Relaxed point defects in SrCa3Se4 (P63mc)

Each is one defect in a periodic cell, named by the atoms that it adds and removes. Nearby atoms may have rearranged, and its site needn't be the most stable one. Unless it was free, the lattice is the bulk crystal's, which may come from another functional.

One Se vacancy (Ca42Se55Sr14, charge +2), loosely relaxed in r2SCAN+rVV10:
111
Lattice="-8.4294 -7.3001 0 -10.5367 3.65 0 -2.1073 3.65 -28.0904" pbc="T T T"
Sr -14.757 -1.233 -26.263
Sr -10.536 -1.218 -26.253
Sr -16.885 2.448 -26.298
Sr -12.644 2.401 -26.297
Sr -8.438 2.443 -26.264
Sr -4.187 2.447 -26.297
Sr -10.519 6.083 -26.264
Se -14.829 1.247 -24.386
Se -6.254 1.266 -24.385
Se -12.631 4.783 -24.385
Se -12.6 -2.411 -24.274
Se -8.471 -2.411 -24.274
Se -10.537 1.165 -24.271
Se -8.429 4.864 -24.321
Ca -10.534 -3.867 -22.793
Ca -12.834 0.103 -22.793
Ca -8.241 0.109 -22.793
Ca -16.894 -0.001 -22.682
Ca -14.75 3.648 -22.69
Ca -10.518 3.617 -22.682
Ca -6.302 3.681 -22.682
Se -19.006 -1.189 -20.893
Se -14.705 -1.195 -20.892
Se -6.379 -1.196 -20.893
Se -12.637 2.371 -20.893
Se -8.431 2.378 -20.893
Se -4.164 2.471 -20.892
Ca -16.895 0 -19.104
Ca -14.751 3.649 -19.099
Ca -10.518 3.616 -19.105
Ca -6.302 3.68 -19.104
Ca -10.533 -3.87 -18.988
Ca -12.836 0.105 -18.987
Ca -8.239 0.111 -18.987
Se -16.858 -2.435 -17.457
Se -12.602 -2.411 -17.505
Se -8.471 -2.411 -17.505
Se -10.537 1.166 -17.506
Se -14.829 1.249 -17.394
Se -6.253 1.265 -17.393
Se -12.633 4.781 -17.395
Ca -18.95 -1.223 -15.687
Ca -14.765 -1.229 -15.688
Ca -10.537 -1.218 -15.707
Ca -6.344 -1.202 -15.656
Ca -12.646 2.407 -15.655
Ca -8.432 2.449 -15.688
Ca -4.192 2.444 -15.655
Se -14.748 -3.647 -14.056
Se -10.52 -3.646 -14.058
Se -16.864 0.001 -14.056
Se -12.648 -0.019 -14.058
Se -8.444 0.012 -14.058
Se -10.535 3.643 -14.057
Se -4.215 -0.001 -14.04
Sr -16.859 -2.435 -12.137
Sr -12.64 -2.438 -12.137
Sr -8.43 -2.429 -12.137
Sr -14.75 1.212 -12.138
Sr -10.543 1.214 -12.137
Sr -6.325 1.218 -12.138
Sr -2.103 1.217 -12.138
Se -8.428 -4.866 -10.299
Se -14.75 -1.22 -10.299
Se -10.536 -1.217 -10.297
Se -6.321 -1.217 -10.299
Se -12.646 2.432 -10.298
Se -8.431 2.431 -10.299
Se -4.214 2.43 -10.299
Ca -14.751 -3.652 -8.602
Ca -10.537 -3.651 -8.602
Ca -6.321 -3.651 -8.601
Ca -12.644 -0.001 -8.601
Ca -8.429 -0.001 -8.601
Ca -4.214 -0.001 -8.601
Ca -10.537 3.649 -8.603
Se -16.859 -2.435 -6.844
Se -12.644 -2.435 -6.844
Se -8.429 -2.435 -6.843
Se -14.751 1.215 -6.844
Se -10.536 1.216 -6.844
Se -6.322 1.215 -6.843
Se -2.106 1.215 -6.844
Ca -14.751 -3.651 -5.087
Ca -10.538 -3.651 -5.087
Ca -6.321 -3.652 -5.087
Ca -12.643 -0.002 -5.088
Ca -8.43 0 -5.087
Ca -4.213 -0.002 -5.087
Ca -10.536 3.648 -5.086
Se -12.644 -4.87 -3.384
Se -8.429 -4.868 -3.386
Se -14.749 -1.217 -3.383
Se -10.538 -1.218 -3.384
Se -6.323 -1.217 -3.385
Se -12.643 2.43 -3.384
Se -8.427 2.433 -3.383
Ca -10.534 -6.09 -1.732
Ca -16.856 -2.429 -1.732
Ca -12.643 -2.438 -1.729
Ca -8.435 -2.435 -1.732
Ca -4.217 -2.433 -1.729
Ca -10.534 1.216 -1.73
Ca -6.321 1.215 -1.728
Se -14.749 -3.651 0.001
Se -10.538 -3.675 -0.003
Se -18.945 -3.644 -0.003
Se -6.34 -3.639 -0.004
Se -12.643 -0.002 -0.007
Se -8.43 -0.002 0.001
Se -4.213 -0.004 0.002

One Se vacancy (Ca42Se55Sr14, charge +1, atomic moments summing to 0.2 μB), loosely relaxed in r2SCAN+rVV10:
111
Lattice="-8.4294 -7.3001 0 -10.5367 3.65 0 -2.1073 3.65 -28.0904" pbc="T T T"
Sr -16.869 2.436 -26.252
Sr -12.641 2.421 -26.252
Sr -4.205 2.44 -26.252
Sr -14.751 -1.226 -26.238
Sr -10.536 -1.218 -26.235
Sr -8.435 2.436 -26.239
Sr -10.529 6.085 -26.239
Se -14.774 1.224 -24.356
Se -6.303 1.231 -24.357
Se -12.639 4.841 -24.355
Se -12.625 -2.425 -24.314
Se -8.447 -2.424 -24.316
Se -10.537 1.194 -24.316
Se -8.429 4.865 -24.337
Ca -10.533 -3.741 -22.716
Ca -16.875 -0.002 -22.673
Ca -12.724 0.043 -22.715
Ca -8.35 0.046 -22.715
Ca -10.528 3.634 -22.672
Ca -14.751 3.65 -22.676
Ca -6.314 3.664 -22.672
Se -18.983 -1.202 -20.892
Se -14.725 -1.21 -20.892
Se -6.353 -1.205 -20.893
Se -12.643 2.402 -20.893
Se -8.43 2.403 -20.893
Se -4.191 2.455 -20.893
Ca -10.535 -3.744 -19.063
Ca -16.875 -0.001 -19.114
Ca -12.727 0.046 -19.063
Ca -8.347 0.048 -19.064
Ca -10.528 3.633 -19.114
Ca -14.752 3.651 -19.111
Ca -6.313 3.664 -19.114
Se -12.626 -2.424 -17.461
Se -8.446 -2.424 -17.46
Se -10.537 1.195 -17.459
Se -16.859 -2.435 -17.442
Se -14.776 1.225 -17.42
Se -6.302 1.233 -17.419
Se -12.639 4.84 -17.421
Ca -18.957 -1.219 -15.709
Ca -14.757 -1.225 -15.709
Ca -10.537 -1.218 -15.718
Ca -6.33 -1.213 -15.699
Ca -12.644 2.424 -15.699
Ca -8.433 2.441 -15.709
Ca -4.207 2.437 -15.699
Se -10.53 -3.65 -14.05
Se -12.646 -0.008 -14.051
Se -8.435 0.004 -14.05
Se -16.86 0 -14.049
Se -4.215 -0.001 -14.044
Se -10.537 3.647 -14.05
Se -6.32 3.65 -14.05
Sr -16.859 -2.435 -12.159
Sr -12.643 -2.437 -12.157
Sr -8.427 -2.433 -12.158
Sr -14.751 1.215 -12.159
Sr -10.54 1.216 -12.157
Sr -6.322 1.216 -12.159
Sr -2.106 1.215 -12.159
Se -8.428 -4.868 -10.298
Se -14.752 -1.219 -10.298
Se -10.536 -1.218 -10.298
Se -6.32 -1.218 -10.298
Se -12.645 2.432 -10.297
Se -8.429 2.432 -10.298
Se -4.214 2.43 -10.298
Ca -14.75 -3.653 -8.61
Ca -10.537 -3.652 -8.61
Ca -6.322 -3.651 -8.609
Ca -12.644 -0.002 -8.61
Ca -8.428 -0.002 -8.609
Ca -4.214 -0.002 -8.609
Ca -10.536 3.647 -8.61
Se -16.858 -2.436 -6.846
Se -12.644 -2.436 -6.846
Se -8.43 -2.435 -6.845
Se -14.751 1.214 -6.846
Se -10.536 1.214 -6.845
Se -6.322 1.214 -6.845
Se -2.107 1.214 -6.846
Ca -14.751 -3.652 -5.083
Ca -10.537 -3.652 -5.084
Ca -6.321 -3.652 -5.083
Ca -12.644 -0.002 -5.084
Ca -8.429 -0.001 -5.082
Ca -4.214 -0.002 -5.083
Ca -10.536 3.648 -5.083
Se -12.643 -4.869 -3.387
Se -8.429 -4.868 -3.388
Se -14.749 -1.218 -3.388
Se -10.538 -1.219 -3.389
Se -6.322 -1.219 -3.388
Se -12.643 2.43 -3.388
Se -8.429 2.433 -3.386
Ca -10.536 -6.088 -1.711
Ca -16.855 -2.432 -1.711
Ca -12.643 -2.437 -1.709
Ca -8.432 -2.434 -1.711
Ca -4.215 -2.434 -1.709
Ca -10.536 1.215 -1.71
Ca -6.321 1.215 -1.711
Se -14.749 -3.654 -0.002
Se -10.537 -3.661 -0.005
Se -18.956 -3.649 -0.006
Se -6.329 -3.646 -0.006
Se -12.644 -0.002 -0.005
Se -8.428 0 -0.003
Se -4.215 -0.002 -0.003

One Sr vacancy (Ca42Se56Sr13, charge -1, atomic moments summing to 0.6 μB), relaxed in r2SCAN+rVV10:
111
Lattice="-8.4294 -7.3001 0 -10.5367 3.65 0 -2.1073 3.65 -28.0904" pbc="T T T"
Se -14.756 3.653 -28.067
Sr -14.666 -1.217 -26.227
Sr -16.945 2.438 -26.228
Sr -12.602 2.361 -26.224
Sr -8.476 2.362 -26.227
Sr -4.169 2.508 -26.227
Sr -10.579 6.16 -26.228
Se -8.423 4.866 -24.369
Se -12.672 -2.444 -24.285
Se -8.404 -2.448 -24.289
Se -14.761 1.223 -24.344
Se -10.536 1.249 -24.292
Se -6.316 1.221 -24.344
Se -12.648 4.866 -24.345
Ca -10.54 -3.617 -22.713
Ca -16.865 -0.009 -22.683
Ca -12.611 -0.013 -22.715
Ca -8.466 -0.019 -22.719
Ca -14.753 3.65 -22.686
Ca -10.538 3.648 -22.69
Ca -6.326 3.65 -22.68
Se -18.969 -1.227 -20.868
Se -14.757 -1.219 -20.87
Se -10.541 -1.221 -20.863
Se -6.319 -1.216 -20.874
Se -12.656 2.431 -20.87
Se -8.428 2.43 -20.87
Se -4.218 2.421 -20.87
Ca -10.538 -3.656 -19.134
Ca -16.859 0.005 -19.126
Ca -12.648 0.005 -19.132
Ca -8.424 0.002 -19.135
Ca -10.539 3.65 -19.127
Ca -14.751 3.651 -19.124
Ca -6.321 3.651 -19.124
Se -16.86 -2.432 -17.417
Se -12.643 -2.432 -17.421
Se -8.431 -2.432 -17.42
Se -14.752 1.218 -17.415
Se -10.536 1.216 -17.421
Se -6.323 1.217 -17.416
Se -12.645 4.868 -17.415
Ca -18.967 -1.215 -15.734
Ca -14.75 -1.215 -15.735
Ca -10.537 -1.215 -15.736
Ca -6.323 -1.216 -15.733
Ca -12.643 2.435 -15.734
Ca -8.43 2.434 -15.734
Ca -4.216 2.437 -15.734
Se -14.752 -3.648 -14.042
Se -10.538 -3.649 -14.044
Se -16.858 0.001 -14.043
Se -12.644 0.002 -14.043
Se -8.429 0.001 -14.043
Se -4.214 0.002 -14.043
Se -10.536 3.651 -14.044
Sr -16.861 -2.432 -12.172
Sr -12.642 -2.431 -12.173
Sr -8.431 -2.433 -12.173
Sr -14.751 1.218 -12.172
Sr -10.536 1.217 -12.173
Sr -6.323 1.218 -12.172
Sr -2.105 1.219 -12.172
Se -8.427 -4.865 -10.302
Se -14.751 -1.217 -10.303
Se -10.536 -1.215 -10.301
Se -6.322 -1.216 -10.303
Se -12.643 2.434 -10.303
Se -8.429 2.435 -10.303
Se -4.215 2.434 -10.303
Ca -10.536 -3.651 -8.609
Ca -14.752 -3.65 -8.608
Ca -6.322 -3.649 -8.608
Ca -12.645 0.001 -8.608
Ca -8.428 0.002 -8.608
Ca -4.214 0.001 -8.608
Ca -10.536 3.653 -8.609
Se -16.859 -2.43 -6.859
Se -12.641 -2.433 -6.862
Se -8.43 -2.432 -6.86
Se -14.753 1.219 -6.86
Se -10.535 1.222 -6.862
Se -6.32 1.218 -6.861
Se -2.105 1.219 -6.86
Ca -14.75 -3.647 -5.064
Ca -10.539 -3.647 -5.061
Ca -6.32 -3.644 -5.062
Ca -12.642 0.004 -5.067
Ca -8.43 0.003 -5.063
Ca -4.211 0.004 -5.064
Ca -10.534 3.65 -5.06
Se -12.649 -4.87 -3.403
Se -8.428 -4.863 -3.414
Se -14.747 -1.218 -3.406
Se -10.535 -1.207 -3.406
Se -6.323 -1.204 -3.405
Se -12.649 2.435 -3.406
Se -8.418 2.435 -3.404
Ca -12.636 -2.426 -1.672
Ca -4.216 -2.435 -1.674
Ca -10.538 1.227 -1.668
Ca -6.32 1.219 -1.67
Ca -10.504 -6.063 -1.64
Ca -8.427 -2.46 -1.646
Ca -16.887 -2.416 -1.644
Se -10.56 -3.634 -0.059
Se -6.299 -3.637 -0.062
Se -10.538 3.625 -0.056
Se -14.743 -3.656 0
Se -8.427 0.008 -0.001
Se -4.222 -0.004 -0.002

One Ca vacancy (Ca41Se56Sr14, charge -2), relaxed in r2SCAN+rVV10:
111
Lattice="-8.4294 -7.3001 0 -10.5367 3.65 0 -2.1073 3.65 -28.0904" pbc="T T T"
Sr -14.729 -1.229 -26.187
Sr -10.536 -1.234 -26.161
Sr -16.879 2.417 -26.186
Sr -8.43 2.433 -26.221
Sr -4.202 2.442 -26.161
Sr -12.646 2.457 -26.187
Sr -10.551 6.089 -26.162
Se -14.751 1.216 -24.375
Se -10.533 1.236 -24.396
Se -6.343 1.209 -24.396
Se -8.415 4.853 -24.396
Se -12.631 -2.44 -24.331
Se -8.442 -2.444 -24.33
Se -12.647 4.882 -24.331
Ca -16.855 -0.023 -22.645
Ca -12.626 0.013 -22.644
Ca -8.443 0.012 -22.639
Ca -6.329 3.633 -22.64
Ca -14.774 3.657 -22.644
Ca -10.519 3.652 -22.64
Ca -10.536 -3.652 -22.29
Se -18.839 -1.291 -20.956
Se -10.537 -1.075 -20.954
Se -4.342 2.363 -20.956
Se -14.733 -1.208 -20.911
Se -6.325 -1.236 -20.909
Se -12.662 2.446 -20.91
Se -8.43 2.432 -20.889
Ca -12.619 -0.059 -19.122
Ca -8.453 -0.06 -19.126
Ca -16.922 0.007 -19.121
Ca -14.715 3.702 -19.121
Ca -10.579 3.7 -19.125
Ca -6.261 3.663 -19.125
Se -16.87 -2.44 -17.429
Se -12.705 -2.398 -17.382
Se -8.37 -2.402 -17.383
Se -14.752 1.218 -17.445
Se -10.526 1.212 -17.429
Se -6.325 1.227 -17.43
Se -12.648 4.801 -17.384
Ca -10.535 -1.265 -15.829
Ca -19.01 -1.195 -15.828
Ca -14.761 -1.211 -15.771
Ca -6.315 -1.214 -15.77
Ca -12.646 2.426 -15.771
Ca -8.43 2.434 -15.771
Ca -4.176 2.459 -15.829
Se -10.539 -3.65 -14.029
Se -16.864 -0.004 -14.025
Se -12.641 -0.001 -14.026
Se -8.437 0.007 -14.032
Se -4.218 0.006 -14.025
Se -6.326 3.642 -14.03
Se -10.529 3.653 -14.031
Sr -16.86 -2.435 -12.209
Sr -12.647 -2.438 -12.212
Sr -8.433 -2.429 -12.213
Sr -14.753 1.217 -12.208
Sr -10.537 1.217 -12.21
Sr -6.324 1.216 -12.21
Sr -2.104 1.216 -12.213
Se -8.429 -4.865 -10.289
Se -14.751 -1.219 -10.288
Se -10.54 -1.217 -10.289
Se -6.325 -1.217 -10.287
Se -12.644 2.435 -10.288
Se -8.43 2.432 -10.286
Se -4.214 2.43 -10.289
Ca -14.752 -3.653 -8.634
Ca -10.538 -3.651 -8.635
Ca -6.322 -3.65 -8.634
Ca -12.646 0 -8.635
Ca -8.431 0 -8.634
Ca -4.215 -0.002 -8.634
Ca -10.537 3.65 -8.634
Se -16.859 -2.433 -6.841
Se -12.645 -2.434 -6.843
Se -8.43 -2.435 -6.842
Se -14.752 1.215 -6.841
Se -10.538 1.215 -6.842
Se -6.322 1.215 -6.841
Se -2.108 1.217 -6.842
Ca -14.751 -3.651 -5.078
Ca -6.321 -3.651 -5.077
Ca -10.537 -3.65 -5.078
Ca -12.645 -0.002 -5.078
Ca -8.431 -0.002 -5.077
Ca -4.214 -0.001 -5.078
Ca -10.537 3.648 -5.079
Se -12.643 -4.867 -3.391
Se -8.428 -4.869 -3.393
Se -14.751 -1.22 -3.391
Se -10.54 -1.217 -3.39
Se -6.322 -1.217 -3.391
Se -12.645 2.433 -3.392
Se -8.43 2.431 -3.392
Ca -10.532 -6.082 -1.671
Ca -16.857 -2.44 -1.671
Ca -12.644 -2.435 -1.665
Ca -8.432 -2.434 -1.673
Ca -4.215 -2.438 -1.673
Ca -10.543 1.218 -1.672
Ca -6.319 1.217 -1.672
Se -14.752 -3.66 -0.009
Se -6.33 -3.66 -0.021
Se -10.529 -3.648 -0.009
Se -12.652 0.003 -0.008
Se -8.434 0.01 -0.023
Se -4.203 -0.004 -0.022
Se -10.537 3.649 -0.012

Se in place of one Sr atom (Ca42Se57Sr13, charge +2), relaxed in r2SCAN+rVV10:
112
Lattice="-8.4294 -7.3001 0 -10.5367 3.65 0 -2.1073 3.65 -28.0904" pbc="T T T"
Se -16.831 0.01 -28.083
Se -6.328 3.622 -28.083
Se -10.564 3.667 -28.083
Se -10.533 -3.394 -27.888
Se -12.414 -0.136 -27.881
Se -8.656 -0.128 -27.887
Sr -14.755 -1.225 -26.227
Se -10.541 -1.215 -26.218
Sr -16.858 2.444 -26.215
Sr -12.658 2.435 -26.217
Sr -8.439 2.44 -26.225
Sr -4.208 2.423 -26.218
Sr -10.526 6.086 -26.225
Se -12.408 -2.3 -24.562
Se -8.654 -2.3 -24.551
Se -10.544 0.958 -24.553
Se -14.778 1.209 -24.36
Se -6.318 1.245 -24.359
Se -12.62 4.852 -24.36
Se -8.425 4.867 -24.348
Ca -10.538 -3.648 -22.651
Ca -12.644 0.004 -22.651
Ca -8.43 -0.002 -22.651
Ca -14.751 3.652 -22.662
Ca -16.798 -0.022 -22.619
Ca -6.376 3.606 -22.617
Ca -10.547 3.717 -22.619
Se -18.956 -1.186 -20.942
Se -14.73 -1.24 -20.944
Se -10.537 -1.215 -20.934
Se -6.334 -1.23 -20.95
Se -12.624 2.433 -20.95
Se -8.462 2.429 -20.944
Se -4.223 2.454 -20.949
Ca -10.543 -3.637 -19.107
Ca -16.857 0.007 -19.096
Ca -12.632 0 -19.108
Ca -8.437 -0.009 -19.107
Ca -6.319 3.648 -19.095
Ca -14.752 3.652 -19.12
Ca -10.543 3.65 -19.095
Se -16.86 -2.432 -17.458
Se -8.43 -2.435 -17.45
Se -14.747 1.22 -17.462
Se -10.536 1.218 -17.45
Se -6.323 1.212 -17.462
Se -12.649 4.87 -17.462
Se -12.647 -2.431 -17.45
Ca -18.969 -1.217 -15.722
Ca -14.752 -1.214 -15.723
Ca -10.538 -1.216 -15.72
Ca -6.322 -1.217 -15.723
Ca -12.645 2.435 -15.723
Ca -8.429 2.433 -15.723
Ca -4.217 2.433 -15.723
Se -10.538 -3.65 -14.056
Se -16.86 0 -14.057
Se -12.645 0.001 -14.057
Se -8.43 0 -14.056
Se -4.216 0 -14.059
Se -10.537 3.651 -14.057
Se -6.324 3.651 -14.058
Sr -16.86 -2.434 -12.176
Sr -12.646 -2.434 -12.176
Sr -8.429 -2.434 -12.176
Sr -14.753 1.218 -12.176
Sr -10.538 1.217 -12.175
Sr -6.322 1.216 -12.176
Sr -2.109 1.215 -12.176
Se -8.43 -4.868 -10.292
Se -14.753 -1.217 -10.292
Se -10.537 -1.218 -10.292
Se -6.323 -1.216 -10.291
Se -12.646 2.432 -10.291
Se -8.428 2.432 -10.292
Se -4.216 2.432 -10.291
Ca -14.752 -3.651 -8.627
Ca -10.54 -3.652 -8.629
Ca -6.323 -3.649 -8.628
Ca -12.645 -0.002 -8.63
Ca -8.431 -0.001 -8.627
Ca -4.216 -0.001 -8.627
Ca -10.537 3.647 -8.629
Se -16.857 -2.433 -6.823
Se -12.651 -2.435 -6.814
Se -8.436 -2.43 -6.822
Se -14.751 1.22 -6.815
Se -10.537 1.212 -6.815
Se -6.324 1.216 -6.807
Se -2.11 1.211 -6.822
Ca -14.761 -3.651 -5.09
Ca -10.538 -3.663 -5.096
Ca -6.338 -3.645 -5.098
Ca -12.646 0.001 -5.104
Ca -8.43 -0.003 -5.089
Ca -4.214 0.006 -5.09
Ca -10.529 3.658 -5.097
Se -8.432 -4.867 -3.351
Se -12.635 -4.854 -3.331
Se -14.779 -1.193 -3.344
Se -10.547 -1.249 -3.341
Se -6.32 -1.232 -3.334
Se -12.616 2.442 -3.341
Se -8.449 2.438 -3.332
Ca -10.537 -6.08 -1.699
Ca -16.865 -2.432 -1.697
Ca -12.708 -2.409 -1.742
Ca -8.428 -2.437 -1.698
Ca -4.174 -2.394 -1.738
Ca -10.531 1.158 -1.736
Ca -6.325 1.218 -1.693
Se -12.652 -0.001 -0.008

Se in place of one Sr atom (Ca42Se57Sr13, charge -2), loosely relaxed in r2SCAN+rVV10:
112
Lattice="-8.4294 -7.3001 0 -10.5367 3.65 0 -2.1073 3.65 -28.0904" pbc="T T T"
Se -16.834 -0.029 -28.077
Sr -4.244 2.328 -26.275
Sr -14.508 -1.266 -26.225
Sr -12.579 2.345 -26.24
Sr -16.934 2.408 -26.227
Sr -8.492 2.364 -26.233
Sr -10.648 6.241 -26.201
Se -11.456 -2.406 -25.947
Se -14.719 1.246 -24.352
Se -8.413 4.88 -24.394
Se -6.341 1.216 -24.328
Se -10.523 1.279 -24.263
Se -12.664 4.843 -24.332
Se -8.269 -2.442 -24.198
Se -12.797 -2.305 -23.885
Ca -10.494 -3.594 -22.772
Ca -16.775 -0.02 -22.68
Ca -8.468 -0.026 -22.705
Ca -14.765 3.666 -22.677
Ca -10.519 3.697 -22.701
Ca -12.588 0.196 -22.614
Ca -6.456 3.58 -22.624
Se -4.221 2.439 -20.852
Se -18.952 -1.201 -20.85
Se -14.734 -1.207 -20.819
Se -10.52 -1.186 -20.817
Se -6.3 -1.196 -20.831
Se -8.451 2.438 -20.811
Se -12.647 2.501 -20.803
Ca -10.535 -3.639 -19.161
Ca -16.852 0.02 -19.131
Ca -12.636 0.012 -19.111
Ca -8.417 0.005 -19.125
Ca -14.76 3.677 -19.117
Ca -10.532 3.683 -19.117
Ca -6.308 3.664 -19.116
Se -16.849 -2.416 -17.396
Se -12.636 -2.422 -17.398
Se -8.425 -2.426 -17.402
Se -14.745 1.231 -17.394
Se -10.531 1.234 -17.396
Se -6.321 1.234 -17.389
Se -12.642 4.888 -17.395
Ca -18.962 -1.203 -15.736
Ca -14.745 -1.203 -15.732
Ca -10.528 -1.208 -15.738
Ca -6.319 -1.208 -15.734
Ca -12.64 2.448 -15.734
Ca -8.428 2.447 -15.731
Ca -4.208 2.448 -15.732
Se -14.747 -3.639 -14.035
Se -10.531 -3.64 -14.034
Se -16.855 0.01 -14.035
Se -12.637 0.009 -14.038
Se -8.425 0.009 -14.035
Se -4.211 0.012 -14.036
Se -10.534 3.662 -14.035
Sr -16.855 -2.426 -12.172
Sr -12.639 -2.424 -12.172
Sr -8.425 -2.426 -12.17
Sr -14.744 1.224 -12.173
Sr -10.533 1.225 -12.172
Sr -6.318 1.226 -12.171
Sr -2.103 1.225 -12.17
Se -8.424 -4.861 -10.305
Se -14.748 -1.211 -10.306
Se -10.532 -1.211 -10.306
Se -6.316 -1.211 -10.308
Se -12.638 2.439 -10.306
Se -8.426 2.441 -10.307
Se -4.21 2.44 -10.307
Ca -14.746 -3.645 -8.61
Ca -10.532 -3.647 -8.607
Ca -6.318 -3.645 -8.609
Ca -12.639 0.005 -8.61
Ca -8.425 0.006 -8.611
Ca -4.208 0.005 -8.609
Ca -10.532 3.656 -8.605
Se -16.854 -2.431 -6.88
Se -12.638 -2.433 -6.882
Se -8.426 -2.43 -6.883
Se -14.75 1.219 -6.883
Se -10.53 1.225 -6.882
Se -6.316 1.218 -6.887
Se -2.101 1.217 -6.876
Ca -14.746 -3.657 -5.074
Ca -10.532 -3.659 -5.062
Ca -6.326 -3.643 -5.068
Ca -12.636 0.005 -5.075
Ca -8.42 0.002 -5.07
Ca -4.211 -0.004 -5.065
Ca -10.529 3.653 -5.05
Se -14.747 -1.217 -3.456
Se -10.527 -1.22 -3.463
Se -12.651 -4.884 -3.436
Se -8.42 -4.859 -3.435
Se -6.322 -1.207 -3.431
Se -12.651 2.432 -3.434
Se -8.407 2.427 -3.436
Ca -16.837 -2.406 -1.663
Ca -12.667 -2.444 -1.71
Ca -4.222 -2.447 -1.679
Ca -10.539 1.162 -1.716
Ca -6.324 1.22 -1.658
Ca -10.514 -6.05 -1.622
Ca -8.41 -2.454 -1.642
Se -10.586 -3.555 -0.164
Se -10.491 3.574 -0.232
Se -6.285 -3.647 -0.067
Se -12.641 -0.052 -0.041
Se -8.43 0.034 -0.004
Se -4.241 -0.026 -0.03

Se in place of one Sr atom (Ca42Se57Sr13, charge -1, atomic moments summing to 0.6 μB), loosely relaxed in r2SCAN+rVV10:
112
Lattice="-8.4294 -7.3001 0 -10.5367 3.65 0 -2.1073 3.65 -28.0904" pbc="T T T"
Se -14.745 3.625 -28.086
Sr -4.24 2.414 -26.254
Se -11.567 -2.077 -26.205
Sr -14.655 -1.248 -26.249
Sr -8.5 2.341 -26.228
Sr -16.947 2.416 -26.219
Sr -12.592 2.374 -26.21
Sr -10.561 6.165 -26.2
Se -14.729 1.221 -24.353
Se -8.404 4.862 -24.375
Se -8.363 -2.461 -24.253
Se -6.326 1.219 -24.34
Se -10.54 1.268 -24.266
Se -12.662 4.896 -24.348
Se -12.659 -2.39 -24.037
Ca -16.816 -0.001 -22.679
Ca -8.47 -0.029 -22.707
Ca -14.757 3.665 -22.676
Ca -10.527 3.674 -22.682
Ca -10.428 -3.643 -22.636
Ca -12.593 0.139 -22.622
Ca -6.429 3.59 -22.627
Se -14.722 -1.215 -20.875
Se -6.303 -1.199 -20.865
Se -4.21 2.455 -20.882
Se -18.937 -1.215 -20.842
Se -10.521 -1.199 -20.834
Se -8.439 2.436 -20.843
Se -12.646 2.486 -20.839
Ca -10.532 -3.636 -19.113
Ca -16.839 0.02 -19.125
Ca -12.633 0.013 -19.109
Ca -8.414 0.007 -19.124
Ca -14.755 3.676 -19.12
Ca -10.528 3.668 -19.108
Ca -6.309 3.665 -19.114
Se -16.845 -2.416 -17.408
Se -12.638 -2.42 -17.405
Se -8.417 -2.423 -17.409
Se -14.741 1.232 -17.409
Se -10.528 1.231 -17.406
Se -6.316 1.234 -17.404
Se -12.64 4.884 -17.405
Ca -18.958 -1.203 -15.728
Ca -14.745 -1.202 -15.723
Ca -10.527 -1.205 -15.728
Ca -6.315 -1.205 -15.727
Ca -12.637 2.448 -15.725
Ca -8.423 2.448 -15.726
Ca -4.208 2.447 -15.723
Se -14.746 -3.64 -14.035
Se -10.529 -3.639 -14.035
Se -16.853 0.012 -14.034
Se -12.636 0.011 -14.037
Se -8.423 0.011 -14.036
Se -4.21 0.012 -14.036
Se -10.53 3.663 -14.036
Sr -16.853 -2.425 -12.169
Sr -12.639 -2.425 -12.17
Sr -8.422 -2.425 -12.168
Sr -14.743 1.225 -12.169
Sr -10.531 1.226 -12.169
Sr -6.316 1.226 -12.167
Sr -2.101 1.224 -12.169
Se -8.423 -4.862 -10.3
Se -14.747 -1.212 -10.3
Se -10.53 -1.212 -10.301
Se -6.315 -1.212 -10.301
Se -12.637 2.439 -10.299
Se -8.424 2.44 -10.301
Se -4.207 2.439 -10.3
Ca -14.745 -3.648 -8.611
Ca -10.531 -3.648 -8.609
Ca -6.317 -3.645 -8.61
Ca -12.638 0.003 -8.613
Ca -8.423 0.003 -8.611
Ca -4.209 0.002 -8.61
Ca -10.53 3.654 -8.608
Se -16.853 -2.433 -6.861
Se -12.638 -2.436 -6.863
Se -8.426 -2.433 -6.861
Se -14.746 1.215 -6.863
Se -10.53 1.217 -6.862
Se -6.316 1.214 -6.863
Se -2.102 1.213 -6.86
Ca -14.751 -3.661 -5.077
Ca -10.533 -3.664 -5.071
Ca -6.324 -3.648 -5.075
Ca -12.634 -0.001 -5.078
Ca -8.422 -0.001 -5.071
Ca -4.209 -0.008 -5.07
Ca -10.53 3.646 -5.063
Se -12.651 -4.879 -3.409
Se -8.427 -4.872 -3.411
Se -14.743 -1.222 -3.434
Se -10.528 -1.235 -3.42
Se -6.319 -1.212 -3.416
Se -12.644 2.426 -3.404
Se -8.425 2.43 -3.399
Ca -10.544 -6.077 -1.663
Ca -8.388 -2.455 -1.659
Ca -4.224 -2.454 -1.677
Ca -16.834 -2.392 -1.677
Ca -12.672 -2.428 -1.708
Ca -10.547 1.151 -1.709
Ca -6.332 1.21 -1.676
Se -6.294 -3.655 -0.061
Se -10.564 -3.583 -0.119
Se -10.491 3.596 -0.145
Se -14.732 -3.666 -0.002
Se -8.434 0.022 -0.001
Se -4.256 -0.029 -0.024
